Relaxed point defects in RhAsO4 (I41md)

Each is one defect in a periodic cell, named by the atoms that it adds and removes. Nearby atoms may have rearranged, and its site needn't be the most stable one. Unless it was free, the lattice is the bulk crystal's, which may come from another functional.

One O vacancy (As16O63Rh16), relaxed in r2SCAN:
95
Lattice="-6.3486 6.3486 -5.9486 -6.3486 -6.3486 -5.9486 -25.3943 0 -11.8971" pbc="T T T"
O -33.663 -0.007 -20.967
O -31.743 -1.202 -19.472
O -31.743 1.224 -19.48
O -30.541 -3.142 -17.992
O -30.538 3.226 -17.999
Rh -31.743 -6.338 -17.848
O -29.764 -0.008 -17.77
O -27.38 0.008 -17.797
O -28.577 -4.385 -16.508
O -28.57 -1.97 -16.507
O -28.569 1.961 -16.518
O -28.558 4.37 -16.518
As -28.568 -0.006 -16.438
O -25.394 -1.203 -16.306
O -25.394 1.179 -16.318
O -27.361 -0.005 -15.032
O -23.428 -0.005 -15.032
O -21.009 0.013 -15.029
As -25.394 0.018 -14.948
Rh -28.567 3.168 -14.875
O -26.595 -3.154 -14.81
O -24.194 -3.154 -14.81
O -26.582 3.187 -14.801
O -24.207 3.187 -14.801
O -25.394 -1.212 -13.553
As -25.394 -3.151 -13.471
O -19.046 -1.17 -13.539
O -25.394 1.203 -13.549
O -19.046 1.195 -13.541
As -19.046 -2.933 -13.427
Rh -22.22 0.002 -13.387
As -25.394 3.201 -13.448
Rh -22.246 6.339 -13.395
O -22.266 -4.37 -13.309
O -22.168 -1.985 -13.314
O -22.263 1.979 -13.315
O -22.185 4.357 -13.315
O -20.238 -3.211 -12.069
O -17.854 -3.211 -12.069
As -22.267 -3.174 -11.965
O -20.272 3.075 -12.026
O -17.819 3.075 -12.026
As -22.197 3.164 -11.965
Rh -19.046 0.012 -11.885
Rh -19.046 6.288 -11.917
O -23.406 -0.016 -11.829
O -21.025 0.004 -11.829
O -17.066 0.004 -11.829
O -14.685 -0.016 -11.829
O -15.871 -4.387 -10.57
O -15.882 -1.978 -10.569
O -15.863 1.964 -10.559
O -15.871 4.379 -10.558
As -22.21 0.006 -10.482
As -15.881 0.006 -10.482
Rh -19.046 -3.185 -10.417
Rh -12.697 -3.121 -10.397
O -12.697 1.228 -10.402
Rh -19.046 3.162 -10.416
Rh -12.697 3.173 -10.403
O -19.046 -1.194 -10.34
O -12.697 -1.129 -10.276
O -19.046 1.192 -10.331
O -17.125 -0.007 -9.07
O -14.74 0 -9.096
O -10.655 0 -9.096
As -19.046 -0.003 -8.986
Rh -15.873 -3.181 -8.926
O -13.892 -3.226 -8.852
O -11.503 -3.226 -8.852
As -12.697 0.106 -8.947
Rh -15.861 3.167 -8.914
Rh -9.534 3.167 -8.914
O -13.865 3.051 -8.805
O -11.529 3.051 -8.805
As -12.697 -3.14 -7.494
O -12.697 -1.378 -7.505
O -9.48 -4.369 -7.367
O -9.558 -1.992 -7.366
Rh -9.497 -0.009 -7.446
O -9.477 1.978 -7.361
O -9.575 4.363 -7.365
O -7.551 -3.142 -6.094
O -7.554 3.226 -6.101
As -9.546 -3.184 -6.017
As -9.476 3.174 -6.017
O -10.712 0.008 -5.899
O -8.327 -0.008 -5.873
Rh -6.349 0.014 -5.947
As -9.523 -0.006 -4.541
O -6.349 -1.164 -4.362
O -6.349 1.245 -4.423
O -4.386 0.013 -3.132
As -6.349 0.088 -3.085
Rh -3.175 0.002 -1.49
